Relaxed structures from a DFT study of Pt on Si's site at the 30° Shockley partial in Si (Fd-3m)

They can include metastable forms and reference structures, such as a clean host or a free molecule. Learned potentials proposed many of the starting structures, and made any amorphous part.

The defect in the dipole's cell (PtSi575, charge -2, net moment 1.1 μB), relaxed in r2SCAN:
576
Lattice="20.5541 -18.8822 0.9265 19.5229 18.8822 -0.7957 0 0 15.3992" pbc="T T T"
Si 11.988 9.031 -0.321
Si 27.57 9.82 -0.259
Si 16.497 5.888 -0.155
Si 25.387 6.665 -0.165
Si 25.364 9.015 -0.181
Si 14.228 9.814 -0.21
Si 14.249 12.182 -0.193
Si 16.551 3.532 -0.084
Si 23.234 3.528 -0.061
Si 23.175 5.881 -0.121
Si 18.723 6.668 -0.125
Si 18.703 9.025 -0.144
Si 20.927 9.807 -0.136
Si 20.935 12.164 -0.111
Si 23.156 12.948 -0.133
Si 16.491 12.959 -0.125
Si 16.545 15.321 -0.055
Si 23.191 15.305 -0.069
Si 21.024 2.74 -0.041
Si 18.79 16.108 -0.026
Si 12.382 -0.413 0.147
Si 18.92 -0.398 0.088
Si 14.554 0.389 0.075
Si 21.126 0.386 0.073
Si 19.055 -2.751 0.188
Si 12.427 -2.78 0.272
Si 25.776 -2.736 0.266
Si 28.088 -6.659 0.406
Si 10.289 -6.035 0.438
Si 10.287 -3.726 0.439
Si 30.318 -5.831 0.505
Si 30.334 -3.442 0.451
Si 8.049 -6.73 0.558
Si 5.876 -2.774 0.671
Si 32.613 -2.729 0.746
Si 5.95 -0.393 0.847
Si 3.784 0.408 0.937
Si 32.753 -0.376 0.986
Si 39.519 -0.405 1.069
Si 37.318 0.398 1.113
Si 4.063 2.763 1.16
Si 6.332 3.529 1.243
Si 6.378 5.894 1.319
Si 33.103 3.616 1.414
Si 33.136 5.95 1.47
Si 8.627 6.649 1.517
Si 28.709 6.704 1.617
Si 28.691 9.044 1.636
Si 10.872 9.845 1.577
Si 9.187 -0.624 1.72
Si 10.951 2.693 1.679
Si 30.96 2.72 1.682
Si 13.134 5.88 1.677
Si 26.512 5.886 1.747
Si 15.352 9.032 1.728
Si 13.175 3.517 1.762
Si 26.566 3.531 1.809
Si 19.842 5.881 1.809
Si 15.365 6.67 1.754
Si 22.06 6.663 1.803
Si 22.037 9.016 1.785
Si 17.585 9.812 1.777
Si 24.254 9.797 1.752
Si 24.253 12.146 1.774
Si 17.599 12.173 1.801
Si 19.831 12.955 1.822
Si 17.681 2.743 1.863
Si 24.361 2.744 1.863
Si 19.899 3.526 1.871
Si 19.879 15.313 1.891
Si 22.107 16.106 1.879
Si 15.602 -0.402 2.047
Si 22.281 -0.4 1.986
Si 11.248 0.367 2.043
Si 17.807 0.391 2.01
Si 24.488 0.39 1.958
Si 17.956 -16.114 2.086
Si 20.184 -15.321 2.072
Si 20.238 -12.963 2.149
Si 20.186 -3.534 2.12
Si 15.731 -2.755 2.135
Si 22.404 -2.752 2.127
Si 29.017 -0.305 2.095
Si 15.823 -12.153 2.199
Si 22.469 -12.178 2.167
Si 15.827 -9.806 2.23
Si 22.49 -9.818 2.199
Si 18.042 -9.023 2.194
Si 24.723 -9.036 2.247
Si 18.022 -6.671 2.184
Si 24.719 -6.672 2.229
Si 13.574 -5.907 2.247
Si 20.239 -5.888 2.176
Si 13.532 -3.555 2.198
Si 26.926 -3.507 2.222
Si 11.389 -9.067 2.35
Si 26.949 -5.877 2.305
Si 9.171 -2.884 2.33
Si 29.16 -2.669 2.318
Si 29.199 -9.851 2.401
Si 11.378 -6.729 2.373
Pt 31.167 0.484 2.427
Si 31.439 -6.654 2.463
Si 6.943 -5.958 2.501
Si 6.962 -3.619 2.546
Si 33.683 -5.886 2.642
Si 33.716 -3.516 2.701
Si 7.255 0.364 2.696
Si 35.978 -2.757 2.795
Si 2.709 -0.407 2.853
Si 0.517 0.399 2.9
Si 36.12 -0.387 2.986
Si 33.906 0.448 3.051
Si 7.479 2.705 3.151
Si 34.183 2.795 3.293
Si 32.023 6.707 3.418
Si 9.751 3.434 3.536
Si 29.822 3.666 3.53
Si 9.753 5.825 3.475
Si 29.792 5.985 3.544
Si 11.989 9.032 3.528
Si 11.988 6.652 3.576
Si 14.226 9.822 3.638
Si 27.584 9.805 3.587
Si 14.319 2.735 3.728
Si 27.669 2.756 3.74
Si 16.493 5.883 3.695
Si 23.184 5.88 3.725
Si 18.719 6.666 3.725
Si 25.397 6.669 3.677
Si 18.703 9.024 3.704
Si 25.37 9.02 3.666
Si 20.928 9.807 3.712
Si 14.241 12.194 3.654
Si 20.941 12.165 3.735
Si 23.165 12.949 3.713
Si 16.483 12.966 3.723
Si 21.03 2.741 3.805
Si 16.545 3.526 3.767
Si 23.24 3.526 3.783
Si 16.53 15.329 3.793
Si 23.212 15.308 3.775
Si 18.773 16.111 3.824
Si 18.961 -0.397 3.926
Si 25.519 -0.4 3.932
Si 21.166 0.388 3.909
Si 27.693 0.387 3.897
Si 21.271 -16.116 3.989
Si 16.873 -15.307 4.035
Si 23.514 -15.323 4.018
Si 19.063 -2.751 4.035
Si 14.445 0.385 3.954
Si 16.915 -12.953 4.106
Si 23.575 -12.964 4.095
Si 19.134 -12.17 4.082
Si 19.148 -9.814 4.116
Si 21.371 -9.033 4.121
Si 21.355 -6.677 4.109
Si 16.907 -5.893 4.111
Si 23.579 -5.898 4.137
Si 16.854 -3.541 4.059
Si 23.533 -3.542 4.073
Si 12.421 -2.776 4.128
Si 25.751 -2.746 4.11
Si 12.232 -0.43 4.051
Si 25.818 -12.188 4.161
Si 12.508 -9.842 4.244
Si 25.844 -9.821 4.185
Si 14.713 -9.032 4.165
Si 14.696 -6.683 4.16
Si 28.083 -9.037 4.299
Si 28.09 -6.658 4.255
Si 10.246 -5.916 4.294
Si 10.229 -3.554 4.302
Si 30.334 -3.448 4.294
Si 8.048 -6.729 4.408
Si 30.326 -5.834 4.356
Si 5.917 -2.794 4.512
Si 32.607 -2.707 4.632
Si 6.13 -0.432 4.634
Si 3.921 0.39 4.737
Si 30.809 0.615 4.822
Si 39.438 -0.398 4.92
Si 32.886 -0.374 5.023
Si 37.225 0.403 4.961
Si 4.082 2.754 4.998
Si 6.346 3.519 5.076
Si 6.386 5.888 5.16
Si 33.11 3.611 5.253
Si 33.129 5.946 5.324
Si 30.905 2.865 5.421
Si 8.632 6.648 5.362
Si 10.873 9.845 5.428
Si 10.925 2.679 5.544
Si 13.126 5.869 5.529
Si 28.702 6.711 5.504
Si 28.69 9.049 5.506
Si 13.161 3.502 5.616
Si 26.502 5.897 5.603
Si 15.36 6.663 5.602
Si 22.062 6.662 5.648
Si 15.351 9.027 5.572
Si 22.037 9.015 5.633
Si 17.585 9.809 5.623
Si 24.253 9.794 5.6
Si 24.25 12.143 5.626
Si 17.602 12.171 5.642
Si 17.686 2.743 5.708
Si 24.349 2.745 5.72
Si 19.902 3.526 5.718
Si 26.548 3.545 5.652
Si 19.845 5.881 5.655
Si 19.835 12.954 5.665
Si 19.887 15.313 5.728
Si 22.116 16.107 5.716
Si 28.918 -0.365 5.791
Si 17.832 0.391 5.832
Si 17.939 -16.116 5.942
Si 20.172 -15.323 5.928
Si 15.635 -0.402 5.853
Si 22.247 -0.401 5.869
Si 24.44 0.39 5.853
Si 20.231 -12.964 6
Si 15.818 -12.157 6.047
Si 22.462 -12.178 6.02
Si 22.486 -9.818 6.05
Si 18.038 -9.027 6.046
Si 18.017 -6.674 6.039
Si 20.234 -5.892 6.028
Si 13.539 -3.558 6.046
Si 20.18 -3.538 5.973
Si 15.736 -2.756 5.977
Si 22.396 -2.754 5.98
Si 11.098 0.348 5.992
Si 15.822 -9.809 6.081
Si 24.719 -9.038 6.099
Si 24.712 -6.676 6.078
Si 13.579 -5.91 6.089
Si 26.91 -3.519 6.072
Si 29.201 -9.851 6.249
Si 11.388 -9.07 6.173
Si 11.381 -6.733 6.174
Si 26.943 -5.884 6.152
Si 29.138 -2.697 6.15
Si 31.441 -6.655 6.316
Si 9.146 -2.874 6.307
Si 6.937 -5.962 6.354
Si 6.945 -3.624 6.423
Si 33.685 -5.888 6.503
Si 33.719 -3.517 6.569
Si 2.757 -0.403 6.638
Si 7.096 0.393 6.646
Si 35.983 -2.759 6.659
Si 0.556 0.399 6.69
Si 36.138 -0.393 6.907
Si 9.147 -0.62 6.961
Si 33.934 0.429 7.012
Si 7.451 2.723 7.019
Si 34.152 2.788 7.157
Si 9.746 5.83 7.328
Si 32.023 6.72 7.273
Si 9.735 3.443 7.391
Si 29.84 3.569 7.408
Si 29.819 5.921 7.405
Si 11.985 6.65 7.426
Si 11.99 9.029 7.377
Si 27.569 9.821 7.437
Si 16.499 5.886 7.541
Si 25.384 6.67 7.531
Si 25.363 9.019 7.518
Si 14.23 9.812 7.486
Si 14.254 12.18 7.5
Si 14.333 2.735 7.574
Si 27.654 2.769 7.581
Si 16.553 3.53 7.614
Si 23.229 3.529 7.637
Si 23.173 5.882 7.578
Si 18.725 6.667 7.573
Si 18.705 9.024 7.552
Si 20.929 9.806 7.561
Si 20.937 12.163 7.584
Si 23.157 12.947 7.563
Si 16.496 12.955 7.57
Si 16.554 15.315 7.637
Si 23.192 15.304 7.626
Si 27.806 0.42 7.704
Si 21.02 2.74 7.658
Si 18.798 16.107 7.67
Si 21.283 -16.117 7.829
Si 12.384 -0.413 7.847
Si 18.917 -0.399 7.79
Si 25.607 -0.395 7.767
Si 14.557 0.388 7.776
Si 21.121 0.387 7.775
Si 16.854 -15.316 7.891
Si 23.526 -15.327 7.856
Si 23.58 -12.967 7.937
Si 19.129 -12.175 7.934
Si 16.846 -3.538 7.912
Si 23.532 -3.537 7.923
Si 19.054 -2.752 7.887
Si 16.906 -12.959 7.959
Si 25.824 -12.196 8.006
Si 19.146 -9.818 7.966
Si 25.846 -9.826 8.033
Si 14.708 -9.033 8.017
Si 21.37 -9.034 7.972
Si 14.686 -6.683 8.013
Si 21.356 -6.677 7.959
Si 16.897 -5.892 7.963
Si 23.582 -5.895 7.988
Si 12.427 -2.78 7.971
Si 25.755 -2.746 7.963
Si 12.493 -9.817 8.097
Si 28.084 -9.04 8.149
Si 28.086 -6.66 8.105
Si 10.29 -6.035 8.137
Si 10.287 -3.726 8.138
Si 30.321 -3.443 8.148
Si 30.321 -5.834 8.205
Si 8.049 -6.729 8.256
Si 5.877 -2.776 8.367
Si 32.595 -2.711 8.503
Si 5.95 -0.394 8.536
Si 3.784 0.409 8.621
Si 39.55 -0.407 8.749
Si 37.362 0.398 8.788
Si 32.808 -0.367 8.946
Si 4.064 2.763 8.856
Si 6.334 3.528 8.941
Si 6.378 5.893 9.018
Si 33.112 3.611 9.128
Si 33.13 5.95 9.177
Si 8.627 6.649 9.216
Si 28.696 6.727 9.325
Si 28.685 9.062 9.341
Si 10.875 9.842 9.275
Si 9.184 -0.624 9.417
Si 10.951 2.693 9.378
Si 30.903 2.88 9.367
Si 13.135 5.878 9.376
Si 26.502 5.899 9.45
Si 15.356 9.024 9.421
Si 13.175 3.516 9.461
Si 26.547 3.546 9.51
Si 19.842 5.882 9.51
Si 15.367 6.664 9.45
Si 22.061 6.663 9.504
Si 22.037 9.017 9.485
Si 17.588 9.808 9.474
Si 24.254 9.798 9.452
Si 24.252 12.148 9.473
Si 17.606 12.167 9.496
Si 19.836 12.952 9.519
Si 17.682 2.744 9.564
Si 24.349 2.746 9.566
Si 19.9 3.526 9.573
Si 19.888 15.309 9.586
Si 22.114 16.105 9.575
Si 15.604 -0.4 9.749
Si 22.267 -0.4 9.698
Si 28.823 -0.373 9.688
Si 11.246 0.367 9.742
Si 17.811 0.392 9.715
Si 24.468 0.392 9.674
Si 17.963 -16.115 9.783
Si 20.188 -15.32 9.77
Si 20.24 -12.963 9.847
Si 20.182 -3.536 9.822
Si 15.732 -2.754 9.836
Si 22.398 -2.753 9.83
Si 15.82 -12.157 9.901
Si 22.47 -12.179 9.866
Si 15.823 -9.808 9.93
Si 22.488 -9.82 9.899
Si 18.039 -9.026 9.894
Si 24.721 -9.04 9.947
Si 18.019 -6.674 9.885
Si 24.711 -6.678 9.928
Si 13.574 -5.905 9.947
Si 20.236 -5.891 9.877
Si 13.533 -3.553 9.898
Si 26.902 -3.525 9.927
Si 26.941 -5.888 10.005
Si 9.17 -2.884 10.029
Si 29.127 -2.703 10.011
Si 30.891 0.617 9.967
Si 29.2 -9.851 10.101
Si 11.387 -9.062 10.051
Si 11.377 -6.725 10.074
Si 31.447 -6.658 10.16
Si 6.942 -5.958 10.201
Si 6.961 -3.619 10.245
Si 33.698 -5.905 10.342
Si 33.742 -3.54 10.406
Si 7.248 0.364 10.393
Si 36.012 -2.773 10.496
Si 2.729 -0.408 10.544
Si 0.545 0.399 10.586
Si 36.294 -0.417 10.703
Si 34.129 0.386 10.777
Si 7.478 2.704 10.85
Si 34.2 2.765 10.997
Si 32.028 6.718 11.125
Si 9.749 3.432 11.235
Si 9.752 5.823 11.174
Si 11.99 9.029 11.228
Si 29.8 3.714 11.267
Si 29.789 6.023 11.255
Si 11.987 6.649 11.275
Si 14.232 9.805 11.333
Si 27.582 9.811 11.295
Si 14.255 12.169 11.348
Si 14.318 2.735 11.428
Si 27.659 2.771 11.436
Si 16.493 5.884 11.395
Si 23.183 5.882 11.429
Si 18.719 6.666 11.426
Si 25.395 6.673 11.384
Si 18.703 9.024 11.405
Si 25.368 9.023 11.369
Si 20.928 9.807 11.413
Si 20.942 12.165 11.437
Si 23.165 12.95 11.414
Si 16.494 12.951 11.423
Si 21.031 2.742 11.51
Si 16.545 3.526 11.467
Si 23.24 3.527 11.492
Si 16.551 15.31 11.493
Si 23.212 15.308 11.476
Si 18.791 16.105 11.523
Si 18.965 -0.395 11.634
Si 25.537 -0.394 11.641
Si 21.171 0.39 11.625
Si 27.713 0.404 11.596
Si 21.279 -16.115 11.686
Si 16.884 -15.314 11.734
Si 23.52 -15.321 11.716
Si 19.063 -2.749 11.737
Si 14.443 0.386 11.655
Si 16.918 -12.957 11.806
Si 23.578 -12.962 11.793
Si 19.138 -12.172 11.782
Si 19.148 -9.815 11.815
Si 21.372 -9.033 11.821
Si 21.355 -6.676 11.809
Si 16.908 -5.891 11.812
Si 23.58 -5.896 11.838
Si 16.855 -3.539 11.76
Si 23.531 -3.54 11.776
Si 12.419 -2.775 11.828
Si 25.751 -2.743 11.818
Si 12.23 -0.429 11.751
Si 25.821 -12.187 11.861
Si 12.51 -9.833 11.946
Si 25.846 -9.82 11.885
Si 14.715 -9.028 11.866
Si 14.697 -6.679 11.86
Si 28.086 -9.037 11.999
Si 28.093 -6.657 11.954
Si 10.245 -5.912 11.995
Si 30.332 -5.837 12.049
Si 10.227 -3.551 12.002
Si 30.345 -3.449 11.991
Si 8.045 -6.724 12.112
Si 5.917 -2.794 12.213
Si 32.637 -2.738 12.329
Si 6.127 -0.431 12.337
Si 3.918 0.39 12.443
Si 30.955 0.609 12.429
Si 39.518 -0.409 12.624
Si 33.017 -0.406 12.673
Si 37.339 0.398 12.67
Si 4.083 2.754 12.699
Si 6.347 3.518 12.776
Si 33.14 3.609 12.95
Si 6.386 5.887 12.86
Si 33.142 5.948 13.023
Si 30.941 2.859 13.098
Si 8.632 6.647 13.061
Si 10.873 9.844 13.126
Si 10.923 2.679 13.244
Si 13.125 5.869 13.23
Si 28.707 6.71 13.226
Si 28.691 9.05 13.213
Si 13.159 3.502 13.316
Si 26.507 5.895 13.307
Si 15.359 6.662 13.304
Si 15.351 9.025 13.276
Si 22.035 9.016 13.335
Si 17.585 9.808 13.326
Si 24.252 9.796 13.304
Si 24.248 12.145 13.329
Si 17.604 12.168 13.35
Si 29.018 -0.345 13.449
Si 17.685 2.745 13.41
Si 24.36 2.744 13.426
Si 19.901 3.528 13.42
Si 26.56 3.543 13.368
Si 19.843 5.882 13.357
Si 22.061 6.663 13.351
Si 19.835 12.953 13.369
Si 19.888 15.311 13.435
Si 22.118 16.107 13.42
Si 17.828 0.393 13.534
Si 17.962 -16.114 13.641
Si 20.187 -15.317 13.626
Si 15.633 -0.402 13.553
Si 22.278 -0.398 13.58
Si 24.486 0.393 13.578
Si 20.24 -12.959 13.7
Si 15.828 -12.153 13.746
Si 22.469 -12.172 13.719
Si 22.491 -9.813 13.749
Si 18.042 -9.024 13.746
Si 18.021 -6.671 13.739
Si 20.238 -5.888 13.729
Si 13.538 -3.557 13.746
Si 20.184 -3.534 13.674
Si 15.736 -2.755 13.677
Si 22.401 -2.751 13.684
Si 11.095 0.348 13.692
Si 15.826 -9.805 13.78
Si 24.725 -9.032 13.798
Si 24.72 -6.668 13.777
Si 13.579 -5.908 13.789
Si 26.928 -3.505 13.773
Si 29.164 -2.686 13.847
Si 29.201 -9.853 13.95
Si 11.388 -9.065 13.875
Si 11.38 -6.729 13.874
Si 26.954 -5.874 13.851
Si 31.442 -6.656 14.015
Si 9.145 -2.872 14.009
Si 6.935 -5.959 14.058
Si 6.943 -3.622 14.126
Si 33.697 -5.919 14.188
Si 33.743 -3.562 14.254
Si 35.998 -2.771 14.347
Si 2.764 -0.404 14.356
Si 0.566 0.397 14.418
Si 7.092 0.393 14.35
Si 36.218 -0.409 14.568
Si 34.043 0.421 14.638
Si 9.144 -0.62 14.663
Si 7.449 2.723 14.721
Si 34.174 2.784 14.857
Si 9.745 5.831 15.029
Si 32.031 6.72 14.969
Si 9.734 3.443 15.092
Si 29.903 3.508 15.141
Si 29.845 5.878 15.104
Si 11.983 6.652 15.126
Si 14.331 2.735 15.274
Si 27.695 2.76 15.282
Si 27.956 0.423 15.446
Si 21.286 -16.116 15.533
Si 25.708 -0.382 15.483
Si 16.868 -15.311 15.585
Si 23.528 -15.326 15.558
Si 23.581 -12.966 15.639
Si 19.136 -12.17 15.633
Si 16.847 -3.538 15.611
Si 23.547 -3.527 15.622
Si 16.915 -12.954 15.658
Si 25.824 -12.195 15.706
Si 19.152 -9.813 15.666
Si 25.847 -9.825 15.733
Si 14.71 -9.032 15.716
Si 21.376 -9.028 15.672
Si 14.687 -6.683 15.712
Si 21.365 -6.671 15.659
Si 16.898 -5.891 15.662
Si 23.592 -5.887 15.688
Si 12.495 -9.818 15.793
Si 28.083 -9.039 15.848
